Relaxed surfaces of ZrNb2SbTe6 (I4/mmm)

Miller indices refer to the conventional cell with roughly a = 10.0 Å, c = 10.0 Å. A slab's termination, or an adsorbate's site, needn't be the most stable one. Unless it was free, the lattice is the bulk crystal's, which may come from another functional.

A (001) slab (12 Nb, 6 Sb, 36 Te and 6 Zr atoms), relaxed in r2SCAN+rVV10 with the first 32 atoms held:
60
Lattice="9.9536 0 0 0 9.9536 0 0 0 31.7198" pbc="T T F"
Te 1.668 1.668 12.487
Te 8.286 1.668 12.487
Zr 4.977 4.977 12.495
Te 1.668 8.286 12.487
Te 8.286 8.286 12.487
Sb 4.977 0 13.362
Sb 0 4.977 13.362
Zr 0 0 14.229
Te 3.309 3.309 14.238
Te 6.645 3.309 14.238
Te 3.309 6.645 14.238
Te 6.645 6.645 14.238
Te 2.543 0 15.86
Te 7.411 0 15.86
Nb 4.977 1.579 15.86
Te 0 2.543 15.86
Nb 1.579 4.977 15.86
Nb 8.375 4.977 15.86
Te 0 7.411 15.86
Nb 4.977 8.375 15.86
Zr 0 0 17.49
Te 3.309 3.309 17.482
Te 6.645 3.309 17.482
Te 3.309 6.645 17.482
Te 6.645 6.645 17.482
Sb 4.977 0 18.358
Sb 0 4.977 18.358
Te 1.668 1.668 19.233
Te 8.286 1.668 19.233
Zr 4.977 4.977 19.225
Te 1.668 8.286 19.233
Te 8.286 8.286 19.233
Zr 0.003 9.951 8.05
Te 1.825 1.826 9.084
Te 8.13 1.824 9.085
Te 1.828 8.126 9.083
Te 8.127 8.128 9.084
Te 4.977 2.299 10.792
Te 2.297 4.977 10.798
Te 7.655 4.977 10.792
Te 4.977 7.656 10.798
Nb 3.396 0.001 10.934
Nb 6.557 0.001 10.934
Nb -0.001 3.397 10.934
Nb -0.001 6.558 10.934
Nb 0.029 3.358 20.773
Te 2.389 4.972 20.79
Nb 0.024 6.584 20.79
Te 4.982 7.565 20.79
Nb 3.369 9.93 20.79
Nb 6.595 9.924 20.773
Te 4.985 2.308 20.988
Te 7.646 4.969 20.988
Zr 0.052 9.901 21.438
Te 8.223 1.73 22.667
Te 1.78 1.793 22.666
Te 1.851 8.103 22.685
Te 8.161 8.174 22.666
Sb 4.994 0.523 23.144
Sb 9.431 4.959 23.144

A (213) slab (16 Nb, 8 Sb, 48 Te and 8 Zr atoms), relaxed in r2SCAN+rVV10:
80
Lattice="8.6307 0 0 -2.8911 21.5041 0 0 0 26.9994" pbc="T T F"
Te 7.268 9.829 7.382
Sb 6.811 4.938 7.616
Te 5.147 1.344 8.139
Te 4.545 6.496 8.077
Te -1.404 14.455 8.734
Te 1.947 3.673 8.756
Te 1.104 11.719 8.793
Nb 6.702 11.751 9.113
Nb 4.717 3.955 9.283
Te -0.964 21.133 9.693
Te 0.754 6.588 9.765
Nb 6.604 6.453 10.007
Te 1.579 18.317 10.007
Zr 0.07 9.444 10.058
Nb 1.834 21.065 10.216
Sb 4.355 12.57 10.349
Te 5.885 9.205 10.568
Te 2.786 9.212 10.684
Zr -0.815 16.355 10.729
Te 1.601 14.585 10.848
Te 4.797 16.454 10.791
Zr 0.919 2.074 10.926
Te 7.128 3.75 10.865
Te 3.78 2.041 11.056
Te 7.129 0.298 11.442
Sb 4.218 5.716 11.548
Te -1.955 19.05 11.481
Nb 1.936 11.83 11.681
Te -0.904 11.884 11.679
Nb 3.713 19.017 11.727
Nb 1.876 7.143 12.542
Te 7.641 7.097 12.57
Nb 3.794 14.321 12.666
Te 6.67 14.465 12.674
Te 1.42 4.273 12.914
Sb 1.341 20.373 12.942
Te 0.96 9.721 13.357
Zr 6.675 9.737 13.376
Te 4.265 11.572 13.39
Te -0.067 16.916 13.525
Te 2.83 16.901 13.475
Te 1.39 0.741 13.61
Te 4.694 2.592 13.643
Zr 7.61 2.576 13.623
Te 4.234 8.04 14.085
Sb 1.423 13.443 14.058
Te 4.724 19.351 14.325
Nb -1.03 19.496 14.334
Te 6.644 5.215 14.43
Nb 3.778 5.17 14.457
Te 6.559 0.428 15.321
Nb 3.719 0.482 15.319
Nb -0.95 14.8 15.273
Sb 1.436 6.596 15.451
Te 4.718 14.766 15.518
Te -1.474 12.015 15.557
Te 1.874 10.271 15.943
Te 7.157 8.562 16.135
Zr 4.735 10.238 16.073
Te -2.034 17.363 16.209
Te 1.162 19.232 16.152
Te 2.868 3.1 16.315
Zr 3.578 17.462 16.27
Te -0.23 3.107 16.432
Sb -1.592 21.246 16.65
Nb 0.929 12.751 16.783
Zr 5.584 2.868 16.942
Nb 7.681 5.86 16.993
Te 1.185 15.499 16.993
Te 4.9 5.724 17.234
Te 3.728 12.684 17.307
Nb 0.937 8.358 17.717
Nb 7.584 0.561 17.886
Te 4.55 0.593 18.207
Te 3.707 8.64 18.243
Te 4.167 19.362 18.266
Te 1.11 5.816 18.923
Te 0.507 10.968 18.861
Sb 7.474 7.374 19.383
Te 7.017 2.483 19.618

A (112) slab (12 Nb, 6 Sb, 36 Te and 6 Zr atoms), relaxed in r2SCAN+rVV10:
60
Lattice="8.6307 0 0 0 14.0765 0 0 0 27.2207" pbc="T T F"
Sb 6.615 3.602 7.457
Te 5.089 13.967 7.456
Te 4.379 5.035 8.4
Te 4.415 9.06 8.435
Te 1.908 2.156 8.556
Te 1.948 11.941 8.593
Te 7.73 7.108 8.69
Zr 2.002 7.097 8.916
Nb 4.707 2.291 9.085
Nb 4.726 11.74 9.144
Te 0.921 4.581 10.057
Te 0.932 9.559 10.062
Nb 6.6 4.589 10.177
Nb 6.619 9.476 10.198
Zr 0.949 0.015 10.251
Te 7.152 12.271 10.445
Te 3.824 14.06 10.408
Te 7.153 1.746 10.505
Te 5.78 7.025 11.463
Sb 4.273 3.491 11.63
Te 2.844 7.033 11.571
Sb 4.278 10.58 11.675
Te 1.447 1.791 12.629
Te 1.45 12.285 12.637
Te 7.649 4.66 12.849
Zr 7.687 0.005 12.934
Nb 1.92 4.621 12.898
Nb 1.906 9.448 12.885
Te 7.628 9.397 12.854
Te 4.743 0.001 13.074
Te 0.912 7.037 14.147
Nb 3.734 2.417 14.323
Zr 6.598 7.033 14.287
Nb 3.748 11.666 14.335
Te 6.636 2.378 14.372
Te 6.657 11.718 14.367
Te 4.208 5.248 14.592
Te 4.205 8.83 14.584
Sb 1.377 10.535 15.545
Te 2.81 0.006 15.65
Sb 1.381 3.547 15.591
Te 8.506 0.014 15.758
Te 7.132 5.292 16.715
Te 1.83 7.055 16.813
Te 7.133 8.843 16.776
Nb 7.685 2.449 17.043
Zr 4.705 7.023 16.969
Nb 7.666 11.638 17.022
Te 4.733 2.457 17.164
Te 4.723 11.556 17.159
Nb 0.947 4.748 18.135
Nb 0.928 9.375 18.076
Zr 3.652 14.018 18.305
Te 6.555 14.006 18.53
Te 3.706 9.174 18.628
Te 3.746 4.883 18.665
Te 1.275 2.003 18.821
Te 1.24 12.055 18.786
Sb 7.67 3.436 19.764
Te 0.566 7.148 19.765

A (211) slab (12 Nb, 6 Sb, 36 Te and 6 Zr atoms), relaxed in r2SCAN+rVV10:
60
Lattice="8.6307 0 0 0.0426 14.1026 0 0 0 27.2404" pbc="T T F"
Te 3.632 0.033 7.335
Te 2.161 3.726 7.449
Te 4.223 8.964 8.374
Sb 4.392 5.059 8.648
Te 6.726 2.056 8.703
Te 0.753 7.018 8.739
Te 6.837 12.003 8.654
Nb 6.513 7.037 9
Zr 3.982 11.834 8.99
Nb 3.9 2.289 9.104
Te 7.697 4.533 9.952
Te 7.59 9.506 10.07
Nb 2.005 4.566 10.195
Zr 1.909 9.368 10.214
Te 4.879 14.101 10.441
Nb 7.727 14.077 10.387
Te 1.441 12.343 10.457
Sb 1.418 1.69 10.551
Te 4.276 3.466 11.634
Te 2.812 6.957 11.572
Te 5.736 7.086 11.557
Te 4.34 10.578 11.661
Te 7.202 1.698 12.623
Sb 7.204 12.314 12.65
Zr 6.7 4.642 12.856
Te 0.98 4.683 12.881
Te 0.94 9.353 12.929
Nb 6.67 9.459 12.919
Nb 0.927 14.074 12.898
Te 3.813 14.027 13.057
Te 7.709 7.066 14.184
Nb 1.964 7.019 14.342
Nb 4.852 11.634 14.321
Te 1.951 11.741 14.312
Te 1.868 2.308 14.36
Zr 4.779 2.348 14.384
Te 4.277 5.292 14.618
Sb 4.318 8.779 14.59
Te 7.203 3.525 15.606
Te 7.182 10.515 15.579
Te 0.037 0.033 15.669
Te 5.786 14.007 15.684
Sb 1.43 5.301 16.689
Te 6.643 6.992 16.799
Te 1.45 8.75 16.783
Nb 3.795 7.017 16.853
Nb 0.843 2.425 17.045
Zr 0.982 11.725 17.026
Te 3.932 11.587 17.171
Te 3.783 2.457 17.288
Nb 7.579 4.701 18.137
Nb 5.009 14.056 18.24
Zr 7.54 9.259 18.25
Te 4.753 4.934 18.538
Te 2.138 14.075 18.502
Sb 7.088 1.932 18.593
Te 4.685 9.09 18.586
Te 7.299 12.129 18.866
Te 0.687 3.265 19.791
Te 7.847 6.958 19.906
